Relaxed surfaces of Ni4BSi3 (Pm)

Miller indices refer to the conventional cell with roughly a = 5.0 Å, b = 3.3 Å, c = 5.4 Å, beta = 90.3°. A slab's termination, or an adsorbate's site, needn't be the most stable one. Unless it was free, the lattice is the bulk crystal's, which may come from another functional.

A (011) slab (4 B, 16 Ni and 12 Si atoms), relaxed in r2SCAN with the first 16 atoms held:
32
Lattice="5.119 0 0 0.0475 6.4469 0 0 0 23.6851" pbc="T T F"
B 4.226 2.188 9.667
Si 3.526 5.38 9.651
Ni 2.634 3.407 10.31
Ni 5.095 0.319 10.382
Ni 2.7 0.885 10.681
Ni 5.135 4.071 10.661
Si 0.893 2.114 11.329
Si 1.67 5.421 11.373
B 4.226 0.784 12.328
Si 3.526 3.976 12.312
Ni 2.634 2.003 12.971
Ni 5.143 5.361 13.043
Ni 5.135 2.667 13.322
Ni 2.748 5.928 13.342
Si 0.893 0.71 13.99
Si 1.67 4.017 14.034
Si 3.466 0.257 7.012
Ni 2.658 4.721 7.729
Ni 5.075 1.547 7.957
Ni 5.069 5.346 7.991
Ni 2.698 2.115 8.125
B 4.128 3.476 8.34
Si 1.031 3.458 8.533
Si 1.603 0.209 8.599
Si 3.508 2.645 15.044
B 4.234 5.925 15.252
Ni 0.057 4.027 15.626
Ni 2.584 0.696 15.679
Ni 0.018 1.394 15.909
Ni 2.696 4.667 15.874
Si 0.893 5.891 16.501
Si 1.692 2.714 16.671
